Relaxed structures: Im-3m Cr(100) on I-42m Ag2BaGeS4(001)

5 cells of Cr(100) on 1 of Ag2BaGeS4(001), with [02-1] along [010]; the film is strained by +3.2% and +3.2% in the plane and −3.6% along its normal. The learned potential PET-MAD placed the film on the substrate, for up to three pairs of terminations. DFT then relaxed up to 6 Å on each side of the interface, with the rest of the substrate held and the rest of the film rigid, and the same atoms of each slab alone.

The slab of I-42m Ag2BaGeS4(001) alone (12 Ag, 6 Ba, 6 Ge and 24 S atoms), relaxed in r2SCAN+rVV10:
48
Lattice="6.8125 0 0 0 6.8125 0 0 0 35.84" pbc="T T F"
S 1.258 1.415 6.628
S 5.536 5.429 6.615
Ag 6.803 3.42 6.71
Ge 6.805 0.008 7.792
Ba 3.406 3.408 8.054
S 5.498 1.253 9.125
S 1.311 5.57 9.109
Ag 0 3.415 9.814
Ag 3.403 0 9.924
S 2.094 2.119 10.697
S 4.715 4.698 10.698
Ba 0 0 11.927
Ge 3.406 3.406 11.927
S 4.7 2.113 13.178
S 2.113 4.7 13.178
Ag 3.406 0 13.928
Ag 0 3.406 13.928
S 1.293 1.293 14.677
S 5.519 5.519 14.677
Ge 0 0 15.928
Ba 3.406 3.406 15.928
S 5.519 1.293 17.179
S 1.293 5.519 17.179
Ag 3.406 0 17.928
Ag 0 3.406 17.928
S 2.113 2.113 18.678
S 4.7 4.7 18.678
Ba 0 0 19.928
Ge 3.406 3.406 19.928
S 4.7 2.113 21.179
S 2.113 4.7 21.179
Ag 3.406 0 21.929
Ag 0 3.406 21.929
S 1.293 1.293 22.678
S 5.519 5.519 22.678
Ge 0 0 23.929
Ba 3.406 3.406 23.929
S 5.503 1.289 25.161
S 1.311 5.524 25.159
Ag 0 3.408 25.927
Ag 3.407 6.809 26.037
S 2.092 2.153 26.734
S 4.723 4.652 26.737
Ba 6.811 6.809 27.808
Ge 3.406 3.401 28.058
Ag 3.407 6.806 29.136
S 4.675 2.002 29.224
S 2.137 4.8 29.225

The strained slab of Im-3m Cr(100) alone (40 Cr atoms), relaxed in r2SCAN+rVV10:
40
Lattice="6.8125 0 0 0 6.8125 0 0 0 23.04" pbc="T T F"
Cr 2.773 0.289 6.362
Cr 0.048 1.652 6.362
Cr 4.136 3.014 6.362
Cr 1.411 4.377 6.362
Cr 5.498 5.739 6.362
Cr 4.817 0.97 7.797
Cr 2.092 2.333 7.797
Cr 6.18 3.695 7.797
Cr 3.455 5.058 7.797
Cr 0.73 6.42 7.797
Cr 2.773 0.289 9.285
Cr 0.048 1.652 9.285
Cr 4.136 3.014 9.285
Cr 1.411 4.377 9.285
Cr 5.498 5.739 9.285
Cr 4.817 0.97 10.748
Cr 2.092 2.333 10.748
Cr 6.179 3.695 10.748
Cr 3.454 5.058 10.748
Cr 0.73 6.42 10.748
Cr 2.773 0.289 12.231
Cr 0.048 1.652 12.231
Cr 4.136 3.014 12.231
Cr 1.411 4.377 12.231
Cr 5.498 5.739 12.231
Cr 4.817 0.97 13.654
Cr 2.092 2.333 13.654
Cr 6.18 3.695 13.654
Cr 3.455 5.058 13.654
Cr 0.73 6.42 13.654
Cr 2.773 0.289 15.077
Cr 0.048 1.652 15.077
Cr 4.136 3.014 15.077
Cr 1.411 4.377 15.077
Cr 5.498 5.739 15.077
Cr 4.817 0.97 16.499
Cr 2.092 2.333 16.499
Cr 6.18 3.695 16.499
Cr 3.455 5.058 16.499
Cr 0.73 6.42 16.499
